Relaxed structures from a DFT study of P at the Σ13 (431)[-111] symmetric tilt grain boundary in bcc Mo

They can include metastable forms and reference structures, such as a clean host or a free molecule. Learned potentials proposed many of the starting structures, and made any amorphous part.

A periodic cell (Mo160P), relaxed in r2SCAN with the first 24 atoms held:
161
Lattice="10.9146 0 0 -4.5478 9.2756 0 0 0 25.2111" pbc="T T T"
Mo 1.447 1.663 0.618
Mo 4.175 1.663 0.618
Mo 6.904 1.663 0.618
Mo 9.633 1.663 0.618
Mo -2.049 4.208 0.898
Mo 0.68 4.208 0.898
Mo 3.409 4.208 0.898
Mo 6.138 4.208 0.898
Mo -2.865 6.838 1.715
Mo -0.137 6.838 1.715
Mo 2.592 6.838 1.715
Mo 5.321 6.838 1.715
Mo -0.591 2.2 23.496
Mo 2.138 2.2 23.496
Mo 4.866 2.2 23.496
Mo 7.595 2.2 23.496
Mo -4.323 8.845 24.313
Mo -1.594 8.845 24.313
Mo 1.135 8.845 24.313
Mo 3.864 8.845 24.313
Mo -0.827 6.301 24.593
Mo 1.902 6.301 24.593
Mo 4.63 6.301 24.593
Mo 7.359 6.301 24.593
Mo -3.896 9.232 2.315
Mo -1.167 9.232 2.318
Mo 1.562 9.232 2.316
Mo 4.29 9.232 2.318
Mo -0.277 2.501 2.932
Mo 2.452 2.5 2.933
Mo 5.182 2.5 2.933
Mo 7.91 2.5 2.932
Mo -1.136 4.955 3.444
Mo 1.593 4.955 3.443
Mo 4.32 4.954 3.443
Mo 7.05 4.955 3.442
Mo 0.669 7.449 4.142
Mo 6.123 7.449 4.144
Mo -2.064 7.452 4.146
Mo 3.392 7.451 4.146
Mo 1.563 0.677 4.753
Mo 4.295 0.675 4.751
Mo 7.024 0.676 4.755
Mo 9.751 0.676 4.751
Mo 0.637 3.179 5.359
Mo 3.367 3.178 5.357
Mo 6.096 3.176 5.358
Mo 8.824 3.178 5.357
Mo -0.241 5.654 5.952
Mo 2.484 5.655 5.955
Mo 5.211 5.655 5.953
Mo 7.94 5.652 5.954
Mo -3.912 8.157 6.606
Mo -1.172 8.152 6.596
Mo 1.556 8.155 6.605
Mo 4.282 8.155 6.606
Mo -0.252 1.376 7.198
Mo 2.479 1.368 7.188
Mo 5.217 1.368 7.196
Mo 7.946 1.37 7.199
Mo -1.176 3.869 7.815
Mo 1.556 3.87 7.814
Mo 4.28 3.87 7.811
Mo 7.01 3.872 7.813
Mo -2.085 6.346 8.422
Mo 0.65 6.354 8.435
Mo 3.374 6.359 8.436
Mo 6.089 6.352 8.429
Mo -3.041 8.83 9.035
Mo -0.28 8.841 9.066
Mo 2.474 8.849 9.078
Mo 5.166 8.861 9.113
Mo 0.657 2.06 9.62
Mo 3.394 2.053 9.598
Mo 6.138 2.067 9.614
Mo 8.852 2.058 9.637
Mo -0.23 4.574 10.289
Mo 2.485 4.569 10.31
Mo 5.205 4.595 10.282
Mo 7.935 4.585 10.281
Mo -1.265 6.962 10.873
Mo 1.477 6.972 10.89
Mo 4.183 6.998 10.893
Mo 6.904 6.975 10.881
Mo 2.329 0.213 11.409
Mo 5.286 0.269 11.433
Mo 10.61 0.342 11.618
Mo 7.921 0.355 11.634
Mo 4.436 2.843 11.969
Mo -1.018 2.899 11.996
Mo 1.708 2.866 12.022
Mo 7.151 2.891 11.997
P 3.672 0.841 13.178
Mo -3.305 7.602 13.216
Mo 2.2 7.65 13.221
Mo 4.923 7.633 13.216
Mo -0.554 7.663 13.205
Mo -2.489 5.104 13.463
Mo 0.229 5.125 13.455
Mo 2.964 5.118 13.468
Mo 5.684 5.093 13.453
Mo 0.997 2.545 14.38
Mo 6.516 2.522 14.383
Mo 9.221 2.495 14.352
Mo 3.785 2.712 14.533
Mo 2.08 0.116 14.949
Mo 10.268 0.079 14.945
Mo 7.552 0.081 14.957
Mo 4.902 0.058 15.103
Mo -1.55 6.806 15.547
Mo 1.179 6.794 15.545
Mo 6.652 6.818 15.548
Mo 3.907 6.816 15.558
Mo -0.708 4.358 16.076
Mo 2.004 4.388 16.109
Mo 4.785 4.415 16.144
Mo 7.491 4.357 16.069
Mo 0.231 1.845 16.798
Mo 8.423 1.843 16.796
Mo 5.702 1.871 16.83
Mo 2.947 1.851 16.851
Mo -3.399 8.614 17.392
Mo -0.668 8.611 17.407
Mo 2.083 8.605 17.425
Mo 4.794 8.614 17.394
Mo -2.476 6.113 17.998
Mo 0.245 6.118 18
Mo 2.973 6.119 18.005
Mo 5.714 6.116 18.002
Mo -1.6 3.622 18.589
Mo 1.119 3.625 18.6
Mo 3.854 3.631 18.615
Mo 6.597 3.624 18.608
Mo 2.061 1.098 19.271
Mo 4.795 1.099 19.27
Mo 7.526 1.099 19.267
Mo 10.248 1.1 19.259
Mo 6.582 7.887 19.848
Mo -1.607 7.881 19.853
Mo 1.123 7.884 19.855
Mo 3.858 7.885 19.857
Mo -0.687 5.379 20.455
Mo 2.041 5.381 20.456
Mo 4.773 5.382 20.455
Mo 7.503 5.378 20.451
Mo 0.226 2.87 21.065
Mo 2.955 2.869 21.07
Mo 5.686 2.87 21.071
Mo 8.417 2.868 21.07
Mo 1.157 0.358 21.763
Mo 3.888 0.356 21.769
Mo 6.616 0.356 21.766
Mo 9.345 0.356 21.765
Mo -2.534 7.173 22.277
Mo 0.194 7.172 22.282
Mo 2.923 7.172 22.279
Mo 5.653 7.171 22.28
Mo -1.618 4.615 22.891
Mo 1.111 4.614 22.892
Mo 3.839 4.614 22.894
Mo 6.57 4.614 22.891

A periodic cell (Mo159P), relaxed in r2SCAN with the first 24 atoms held:
160
Lattice="10.9146 0 0 -4.5478 9.2756 0 0 0 25.2111" pbc="T T T"
Mo 1.447 1.663 0.618
Mo 4.175 1.663 0.618
Mo 6.904 1.663 0.618
Mo 9.633 1.663 0.618
Mo -2.049 4.208 0.898
Mo 0.68 4.208 0.898
Mo 3.409 4.208 0.898
Mo 6.138 4.208 0.898
Mo -2.865 6.838 1.715
Mo -0.137 6.838 1.715
Mo 2.592 6.838 1.715
Mo 5.321 6.838 1.715
Mo -0.591 2.2 23.496
Mo 2.138 2.2 23.496
Mo 4.866 2.2 23.496
Mo 7.595 2.2 23.496
Mo -4.323 8.845 24.313
Mo -1.594 8.845 24.313
Mo 1.135 8.845 24.313
Mo 3.864 8.845 24.313
Mo -0.827 6.301 24.593
Mo 1.902 6.301 24.593
Mo 4.63 6.301 24.593
Mo 7.359 6.301 24.593
Mo -3.897 9.244 2.332
Mo -1.17 9.245 2.337
Mo 1.558 9.245 2.338
Mo 4.287 9.246 2.34
Mo -0.273 2.517 2.949
Mo 2.457 2.518 2.949
Mo 5.185 2.519 2.949
Mo 7.913 2.519 2.948
Mo -1.129 4.975 3.461
Mo 1.599 4.976 3.464
Mo 4.328 4.977 3.461
Mo 7.058 4.976 3.461
Mo -2.062 7.481 4.168
Mo 0.666 7.48 4.168
Mo 3.395 7.478 4.167
Mo 6.126 7.48 4.165
Mo 1.571 0.71 4.788
Mo 4.298 0.711 4.788
Mo 7.024 0.711 4.787
Mo 9.756 0.707 4.78
Mo 0.648 3.212 5.389
Mo 3.375 3.211 5.391
Mo 6.099 3.211 5.389
Mo 8.833 3.211 5.389
Mo -0.234 5.699 5.981
Mo 2.494 5.699 5.982
Mo 5.222 5.696 5.981
Mo 7.952 5.697 5.981
Mo -3.897 8.209 6.649
Mo 4.289 8.212 6.645
Mo -1.171 8.209 6.652
Mo 1.555 8.209 6.653
Mo -0.233 1.419 7.239
Mo 7.949 1.42 7.241
Mo 2.492 1.425 7.252
Mo 5.21 1.427 7.265
Mo -1.153 3.92 7.845
Mo 7.025 3.925 7.848
Mo 1.572 3.924 7.855
Mo 4.294 3.93 7.853
Mo -2.064 6.42 8.466
Mo 0.663 6.43 8.466
Mo 3.388 6.43 8.455
Mo 6.112 6.425 8.46
Mo -3.004 8.929 9.165
Mo -0.276 8.933 9.173
Mo 2.457 8.931 9.161
Mo 5.187 8.932 9.157
Mo 0.692 2.111 9.686
Mo 3.39 2.123 9.724
Mo 6.141 2.118 9.683
Mo 8.867 2.111 9.669
Mo 2.479 4.645 10.332
Mo -0.246 4.664 10.3
Mo 5.221 4.664 10.298
Mo 7.953 4.669 10.29
Mo -1.255 7.079 10.894
Mo 1.475 7.063 10.911
Mo 4.199 7.061 10.901
Mo 6.934 7.07 10.899
Mo 5.201 0.429 11.711
Mo 7.91 0.407 11.708
Mo 10.626 0.39 11.716
Mo 2.45 0.47 11.777
P 1.701 2.952 11.893
Mo -1.004 2.954 11.969
Mo 4.414 2.981 12.004
Mo 7.167 2.962 11.991
Mo -3.264 7.61 13.225
Mo -0.539 7.617 13.216
Mo 2.2 7.632 13.225
Mo 4.931 7.617 13.227
Mo 0.263 5.07 13.402
Mo 2.972 5.083 13.395
Mo 5.711 5.071 13.499
Mo 8.423 5.064 13.478
Mo 1.093 2.447 14.166
Mo 3.812 2.43 14.329
Mo 6.51 2.433 14.318
Mo 9.258 2.439 14.306
Mo 2.079 0.047 14.91
Mo 4.815 0.019 14.933
Mo 7.548 0.036 14.937
Mo 10.28 0.038 14.93
Mo -1.534 6.74 15.523
Mo 1.188 6.743 15.523
Mo 3.912 6.75 15.534
Mo 6.648 6.763 15.541
Mo -0.67 4.277 16.016
Mo 2.035 4.283 16.005
Mo 4.772 4.304 16.045
Mo 7.504 4.296 16.05
Mo 0.25 1.792 16.744
Mo 2.96 1.797 16.741
Mo 5.697 1.794 16.753
Mo 8.432 1.797 16.75
Mo -3.389 8.565 17.37
Mo -0.665 8.563 17.364
Mo 2.069 8.562 17.371
Mo 4.796 8.57 17.371
Mo -2.463 6.056 17.962
Mo 0.261 6.054 17.96
Mo 2.985 6.058 17.964
Mo 5.713 6.062 17.968
Mo -1.59 3.574 18.56
Mo 1.136 3.572 18.551
Mo 3.861 3.574 18.557
Mo 6.592 3.574 18.562
Mo 2.069 1.062 19.231
Mo 4.795 1.061 19.23
Mo 7.526 1.062 19.235
Mo 10.253 1.063 19.231
Mo -1.598 7.848 19.823
Mo 1.127 7.849 19.822
Mo 3.857 7.849 19.825
Mo 6.587 7.85 19.822
Mo -0.678 5.345 20.424
Mo 2.048 5.346 20.424
Mo 4.777 5.347 20.427
Mo 7.507 5.347 20.426
Mo 0.233 2.843 21.043
Mo 2.96 2.845 21.042
Mo 5.689 2.844 21.044
Mo 8.42 2.844 21.044
Mo 1.162 0.34 21.747
Mo 3.89 0.339 21.75
Mo 6.618 0.339 21.75
Mo 9.349 0.34 21.75
Mo -2.531 7.156 22.261
Mo 0.197 7.156 22.262
Mo 2.925 7.157 22.262
Mo 5.655 7.156 22.263
Mo -1.613 4.606 22.876
Mo 1.116 4.606 22.875
Mo 3.843 4.607 22.876
Mo 6.573 4.606 22.876

A periodic cell (Mo159P), relaxed in r2SCAN with the first 24 atoms held:
160
Lattice="10.9146 0 0 -4.5478 9.2756 0 0 0 25.2111" pbc="T T T"
Mo 1.447 1.663 0.618
Mo 4.175 1.663 0.618
Mo 6.904 1.663 0.618
Mo 9.633 1.663 0.618
Mo -2.049 4.208 0.898
Mo 0.68 4.208 0.898
Mo 3.409 4.208 0.898
Mo 6.138 4.208 0.898
Mo -2.865 6.838 1.715
Mo -0.137 6.838 1.715
Mo 2.592 6.838 1.715
Mo 5.321 6.838 1.715
Mo -0.591 2.2 23.496
Mo 2.138 2.2 23.496
Mo 4.866 2.2 23.496
Mo 7.595 2.2 23.496
Mo -4.323 8.845 24.313
Mo -1.594 8.845 24.313
Mo 1.135 8.845 24.313
Mo 3.864 8.845 24.313
Mo -0.827 6.301 24.593
Mo 1.902 6.301 24.593
Mo 4.63 6.301 24.593
Mo 7.359 6.301 24.593
Mo -3.883 9.251 2.336
Mo -1.156 9.252 2.337
Mo 1.572 9.253 2.336
Mo 4.302 9.253 2.336
Mo -0.25 2.533 2.947
Mo 2.478 2.532 2.949
Mo 5.207 2.534 2.949
Mo 7.935 2.533 2.947
Mo -1.103 4.991 3.462
Mo 1.626 4.994 3.468
Mo 4.353 4.994 3.467
Mo 7.082 4.995 3.464
Mo -2.035 7.503 4.171
Mo 0.692 7.502 4.162
Mo 3.423 7.502 4.163
Mo 6.152 7.5 4.166
Mo 1.609 0.735 4.789
Mo 4.336 0.735 4.787
Mo 7.065 0.74 4.785
Mo 9.795 0.738 4.786
Mo 0.691 3.238 5.395
Mo 3.417 3.238 5.394
Mo 6.145 3.24 5.394
Mo 8.876 3.245 5.388
Mo -0.189 5.728 5.969
Mo 2.538 5.73 5.972
Mo 5.264 5.732 5.984
Mo 7.999 5.732 5.979
Mo 1.613 8.258 6.635
Mo 4.344 8.259 6.637
Mo -3.848 8.254 6.654
Mo -1.117 8.252 6.651
Mo 8.017 1.477 7.246
Mo -0.172 1.47 7.252
Mo 2.566 1.456 7.267
Mo 5.283 1.469 7.255
Mo -1.083 3.982 7.86
Mo 1.644 3.97 7.862
Mo 4.365 3.961 7.858
Mo 7.092 3.971 7.852
Mo 0.723 6.479 8.418
Mo 3.459 6.477 8.427
Mo 6.178 6.484 8.448
Mo -2.009 6.485 8.453
Mo -2.935 8.992 9.18
Mo -0.181 8.975 9.204
Mo 2.542 9.004 9.163
Mo 5.253 9.004 9.178
Mo 0.769 2.175 9.695
Mo 3.489 2.163 9.7
Mo 6.234 2.163 9.702
Mo 8.963 2.188 9.69
Mo 5.289 4.728 10.287
Mo 8.033 4.742 10.281
Mo -0.128 4.764 10.317
Mo 2.572 4.779 10.319
P 1.517 7.261 10.623
Mo 4.173 7.152 10.818
Mo -1.177 7.15 10.874
Mo 6.962 7.137 10.865
Mo -0.129 0.5 11.801
Mo 2.571 0.476 11.8
Mo 5.373 0.475 11.848
Mo 8.095 0.578 11.923
Mo -0.959 3.046 11.993
Mo 1.773 3.029 12.005
Mo 4.494 3.007 12.004
Mo 7.215 3.052 11.993
Mo 2.055 7.349 13.003
Mo -3.342 7.527 13.211
Mo 4.819 7.503 13.16
Mo -0.674 7.49 13.259
Mo 0.132 4.946 13.62
Mo 2.892 4.944 13.606
Mo 5.621 4.987 13.577
Mo 8.338 4.99 13.576
Mo 1.003 2.361 14.307
Mo 3.744 2.361 14.317
Mo 6.464 2.357 14.291
Mo 9.185 2.353 14.297
Mo 2.861 9.184 14.79
Mo -2.559 9.243 14.91
Mo 0.181 9.216 14.876
Mo 5.611 9.228 14.87
Mo 1.112 6.696 15.521
Mo 3.809 6.707 15.509
Mo 6.551 6.707 15.546
Mo -1.635 6.703 15.567
Mo -0.749 4.228 16.079
Mo 1.981 4.226 16.092
Mo 4.716 4.23 16.078
Mo 7.438 4.23 16.072
Mo 2.906 1.726 16.75
Mo 5.643 1.718 16.739
Mo 8.353 1.725 16.736
Mo 0.166 1.726 16.753
Mo 1.995 8.51 17.339
Mo 4.708 8.52 17.341
Mo -3.472 8.519 17.366
Mo -0.731 8.512 17.367
Mo -2.537 6.011 17.983
Mo 0.196 6.013 17.98
Mo 2.922 6.016 17.97
Mo 5.645 6.018 17.969
Mo -1.648 3.524 18.574
Mo 1.084 3.525 18.575
Mo 3.816 3.524 18.574
Mo 6.541 3.523 18.571
Mo 2.021 1.022 19.237
Mo 4.751 1.021 19.233
Mo 7.476 1.02 19.229
Mo 10.201 1.021 19.232
Mo -1.646 7.819 19.827
Mo 1.086 7.819 19.822
Mo 3.811 7.82 19.821
Mo 6.535 7.82 19.823
Mo -0.718 5.319 20.434
Mo 2.012 5.32 20.432
Mo 4.738 5.318 20.43
Mo 7.465 5.321 20.43
Mo 0.204 2.819 21.048
Mo 2.934 2.818 21.048
Mo 5.662 2.819 21.047
Mo 8.39 2.818 21.045
Mo 1.134 0.321 21.753
Mo 3.865 0.32 21.754
Mo 6.592 0.32 21.751
Mo 9.32 0.32 21.753
Mo -2.555 7.141 22.263
Mo 0.175 7.141 22.263
Mo 2.903 7.14 22.261
Mo 5.631 7.142 22.262
Mo -1.628 4.599 22.878
Mo 1.102 4.598 22.88
Mo 3.83 4.599 22.878
Mo 6.559 4.598 22.877

A periodic cell (Mo159P), relaxed in r2SCAN with the first 24 atoms held:
160
Lattice="10.9146 0 0 -4.5478 9.2756 0 0 0 25.2111" pbc="T T T"
Mo 1.447 1.663 0.618
Mo 4.175 1.663 0.618
Mo 6.904 1.663 0.618
Mo 9.633 1.663 0.618
Mo -2.049 4.208 0.898
Mo 0.68 4.208 0.898
Mo 3.409 4.208 0.898
Mo 6.138 4.208 0.898
Mo -2.865 6.838 1.715
Mo -0.137 6.838 1.715
Mo 2.592 6.838 1.715
Mo 5.321 6.838 1.715
Mo -0.591 2.2 23.496
Mo 2.138 2.2 23.496
Mo 4.866 2.2 23.496
Mo 7.595 2.2 23.496
Mo -4.323 8.845 24.313
Mo -1.594 8.845 24.313
Mo 1.135 8.845 24.313
Mo 3.864 8.845 24.313
Mo -0.827 6.301 24.593
Mo 1.902 6.301 24.593
Mo 4.63 6.301 24.593
Mo 7.359 6.301 24.593
Mo -3.89 9.242 2.33
Mo -1.163 9.243 2.333
Mo 1.565 9.244 2.334
Mo 4.292 9.243 2.333
Mo -0.265 2.514 2.942
Mo 2.466 2.517 2.949
Mo 5.195 2.518 2.947
Mo 7.92 2.519 2.945
Mo -1.119 4.974 3.46
Mo 1.608 4.975 3.458
Mo 4.337 4.975 3.458
Mo 7.065 4.976 3.46
Mo -2.05 7.478 4.166
Mo 0.677 7.48 4.164
Mo 3.407 7.48 4.163
Mo 6.133 7.478 4.163
Mo 1.587 0.707 4.782
Mo 4.314 0.705 4.783
Mo 7.043 0.705 4.785
Mo 9.774 0.713 4.777
Mo 0.666 3.21 5.378
Mo 3.389 3.208 5.378
Mo 6.113 3.21 5.392
Mo 8.851 3.21 5.378
Mo -0.214 5.695 5.97
Mo 2.51 5.696 5.964
Mo 5.239 5.696 5.975
Mo 7.97 5.698 5.972
Mo -3.881 8.208 6.644
Mo 1.578 8.212 6.649
Mo 4.309 8.208 6.647
Mo -1.143 8.204 6.654
Mo -0.215 1.416 7.228
Mo 2.516 1.412 7.236
Mo 5.247 1.418 7.245
Mo 7.974 1.413 7.24
Mo -1.138 3.916 7.83
Mo 4.317 3.918 7.847
Mo 7.067 3.921 7.829
Mo 1.601 3.922 7.851
Mo 0.678 6.426 8.443
Mo 3.402 6.424 8.426
Mo 6.147 6.431 8.443
Mo -2.042 6.436 8.452
Mo -2.978 8.932 9.164
Mo -0.248 8.949 9.179
Mo 2.474 8.928 9.183
Mo 5.204 8.927 9.173
Mo 0.704 2.089 9.655
Mo 3.433 2.112 9.666
Mo 6.182 2.119 9.673
Mo 8.904 2.115 9.67
P 2.583 4.721 10.146
Mo -0.156 4.676 10.239
Mo 5.279 4.666 10.233
Mo 8.006 4.676 10.264
Mo 1.491 7.03 10.886
Mo 4.188 7.012 10.896
Mo -1.242 7.087 10.888
Mo 6.945 7.071 10.896
Mo 7.953 0.435 11.736
Mo -0.22 0.454 11.744
Mo 2.492 0.51 11.776
Mo 5.238 0.462 11.756
Mo 1.777 3.133 11.913
Mo -0.975 3.012 11.962
Mo 4.458 3.044 11.967
Mo 7.193 2.994 11.981
Mo -3.288 7.605 13.222
Mo -0.57 7.603 13.22
Mo 2.157 7.59 13.221
Mo 4.893 7.606 13.216
Mo 0.179 5.055 13.544
Mo 5.665 5.07 13.512
Mo 8.383 5.053 13.513
Mo 2.941 5.055 13.609
Mo 1.039 2.43 14.237
Mo 3.76 2.438 14.29
Mo 6.475 2.43 14.297
Mo 9.227 2.431 14.295
Mo 2.043 0.039 14.917
Mo 4.771 0.028 14.922
Mo 7.501 0.027 14.922
Mo 10.231 0.031 14.925
Mo 6.607 6.758 15.547
Mo -1.583 6.761 15.552
Mo 1.143 6.763 15.556
Mo 3.878 6.755 15.551
Mo -0.712 4.285 16.05
Mo 2.01 4.29 16.052
Mo 4.753 4.29 16.07
Mo 7.47 4.291 16.053
Mo 2.933 1.794 16.741
Mo 0.213 1.791 16.751
Mo 5.669 1.79 16.752
Mo 8.396 1.791 16.751
Mo -3.424 8.568 17.375
Mo -0.697 8.568 17.375
Mo 2.036 8.566 17.375
Mo 4.762 8.567 17.374
Mo -2.496 6.059 17.976
Mo 0.229 6.06 17.979
Mo 2.958 6.059 17.981
Mo 5.689 6.06 17.98
Mo -1.618 3.572 18.569
Mo 1.113 3.571 18.57
Mo 3.84 3.571 18.568
Mo 6.572 3.571 18.572
Mo 2.048 1.061 19.238
Mo 4.773 1.063 19.236
Mo 7.504 1.062 19.237
Mo 10.233 1.063 19.234
Mo -1.62 7.851 19.832
Mo 1.108 7.852 19.831
Mo 3.839 7.852 19.831
Mo 6.566 7.851 19.829
Mo -0.698 5.347 20.434
Mo 2.031 5.347 20.434
Mo 4.76 5.346 20.433
Mo 7.489 5.347 20.434
Mo 0.22 2.843 21.046
Mo 2.948 2.843 21.049
Mo 5.677 2.843 21.048
Mo 8.407 2.844 21.046
Mo 1.149 0.34 21.751
Mo 3.879 0.339 21.755
Mo 6.607 0.339 21.754
Mo 9.336 0.34 21.754
Mo -2.541 7.157 22.266
Mo 0.187 7.156 22.266
Mo 2.916 7.156 22.266
Mo 5.646 7.157 22.266
Mo -1.62 4.606 22.88
Mo 1.109 4.606 22.88
Mo 3.838 4.607 22.879
Mo 6.566 4.607 22.878

A periodic cell (Mo160P), relaxed in r2SCAN with the first 24 atoms held:
161
Lattice="10.9146 0 0 -4.5478 9.2756 0 0 0 25.2111" pbc="T T T"
Mo 1.447 1.663 0.618
Mo 4.175 1.663 0.618
Mo 6.904 1.663 0.618
Mo 9.633 1.663 0.618
Mo -2.049 4.208 0.898
Mo 0.68 4.208 0.898
Mo 3.409 4.208 0.898
Mo 6.138 4.208 0.898
Mo -2.865 6.838 1.715
Mo -0.137 6.838 1.715
Mo 2.592 6.838 1.715
Mo 5.321 6.838 1.715
Mo -0.591 2.2 23.496
Mo 2.138 2.2 23.496
Mo 4.866 2.2 23.496
Mo 7.595 2.2 23.496
Mo -4.323 8.845 24.313
Mo -1.594 8.845 24.313
Mo 1.135 8.845 24.313
Mo 3.864 8.845 24.313
Mo -0.827 6.301 24.593
Mo 1.902 6.301 24.593
Mo 4.63 6.301 24.593
Mo 7.359 6.301 24.593
Mo -3.881 9.241 2.323
Mo -1.155 9.241 2.326
Mo 1.571 9.242 2.324
Mo 4.303 9.242 2.322
Mo -0.251 2.515 2.936
Mo 2.477 2.514 2.933
Mo 5.205 2.516 2.935
Mo 7.935 2.515 2.932
Mo -1.109 4.975 3.449
Mo 7.08 4.975 3.446
Mo 1.62 4.977 3.451
Mo 4.35 4.976 3.451
Mo 3.423 7.479 4.144
Mo 6.152 7.48 4.144
Mo -2.036 7.477 4.156
Mo 0.687 7.478 4.156
Mo 1.608 0.702 4.776
Mo 4.331 0.705 4.772
Mo 7.058 0.705 4.763
Mo 9.794 0.706 4.762
Mo 0.689 3.202 5.357
Mo 3.419 3.198 5.356
Mo 6.149 3.204 5.357
Mo 8.868 3.213 5.359
Mo 2.537 5.696 5.947
Mo 5.269 5.694 5.949
Mo -0.184 5.708 5.968
Mo 7.987 5.71 5.955
Mo -3.856 8.216 6.64
Mo 1.608 8.212 6.614
Mo 4.346 8.219 6.601
Mo -1.12 8.215 6.65
Mo -0.186 1.406 7.229
Mo 2.551 1.408 7.241
Mo 5.28 1.419 7.233
Mo 8.017 1.433 7.207
Mo -1.127 3.899 7.751
Mo 1.644 3.889 7.765
Mo 4.385 3.889 7.782
Mo 7.081 3.908 7.826
Mo -2.034 6.438 8.416
Mo 3.466 6.416 8.365
Mo 6.146 6.451 8.429
Mo 0.746 6.449 8.456
Mo 2.614 8.97 9.036
Mo -2.963 8.941 9.187
Mo -0.218 8.929 9.155
Mo 5.242 8.944 9.192
Mo 0.768 2.081 9.679
Mo 3.523 2.082 9.713
Mo 6.231 2.114 9.701
Mo 8.941 2.095 9.703
Mo -0.227 4.557 9.998
Mo 2.673 4.565 10.109
Mo 5.319 4.699 10.237
Mo 7.995 4.714 10.223
Mo 3.928 7.037 10.847
Mo -1.294 7.069 10.854
Mo 6.859 7.122 10.868
P 1.398 8.135 10.897
Mo 1.063 5.89 11.616
Mo 2.617 0.529 11.885
Mo -0.051 0.612 11.945
Mo 8.198 0.608 12.014
Mo 1.767 3.105 12.006
Mo 4.485 3.1 12
Mo 7.257 3.098 11.999
Mo -0.929 3.176 12
Mo 5.423 0.699 12.411
Mo 4.788 7.557 13.142
Mo -0.7 7.506 13.236
Mo -3.386 7.553 13.202
Mo 2.068 7.591 13.233
Mo 5.594 5.037 13.581
Mo 8.305 5.022 13.621
Mo 2.917 5.007 13.665
Mo 0.106 4.951 13.822
Mo 1.016 2.408 14.324
Mo 9.192 2.41 14.298
Mo 3.711 2.451 14.34
Mo 6.47 2.467 14.327
Mo 1.968 0.008 14.91
Mo 4.688 0.02 14.933
Mo 7.439 0.018 14.917
Mo 10.147 0.005 14.872
Mo -1.654 6.76 15.591
Mo 1.093 6.765 15.596
Mo 3.817 6.765 15.558
Mo 6.53 6.761 15.557
Mo 4.708 4.284 16.118
Mo 7.426 4.282 16.102
Mo -0.771 4.255 16.158
Mo 1.984 4.273 16.154
Mo 0.156 1.765 16.776
Mo 2.889 1.773 16.783
Mo 5.62 1.782 16.774
Mo 8.347 1.769 16.772
Mo -3.484 8.559 17.379
Mo -0.75 8.556 17.396
Mo 1.982 8.561 17.393
Mo 4.713 8.558 17.382
Mo -2.556 6.054 18.009
Mo 0.18 6.053 18.02
Mo 2.919 6.056 18.008
Mo 5.64 6.055 17.998
Mo -1.653 3.56 18.602
Mo 1.081 3.558 18.61
Mo 3.811 3.559 18.608
Mo 6.534 3.559 18.601
Mo 2.01 1.056 19.256
Mo 4.741 1.055 19.258
Mo 7.47 1.055 19.255
Mo 10.198 1.052 19.253
Mo 3.809 7.849 19.846
Mo 6.534 7.849 19.846
Mo -1.653 7.851 19.844
Mo 1.081 7.849 19.852
Mo -0.724 5.346 20.455
Mo 2.007 5.345 20.455
Mo 4.735 5.344 20.453
Mo 7.461 5.345 20.453
Mo 0.2 2.839 21.066
Mo 2.93 2.838 21.065
Mo 5.658 2.84 21.064
Mo 8.386 2.837 21.064
Mo 1.131 0.334 21.763
Mo 3.86 0.334 21.765
Mo 6.589 0.334 21.763
Mo 9.317 0.335 21.764
Mo -2.558 7.153 22.277
Mo 0.17 7.154 22.275
Mo 2.901 7.153 22.277
Mo 5.629 7.154 22.274
Mo -1.632 4.604 22.892
Mo 1.098 4.605 22.891
Mo 3.827 4.605 22.891
Mo 6.555 4.605 22.891
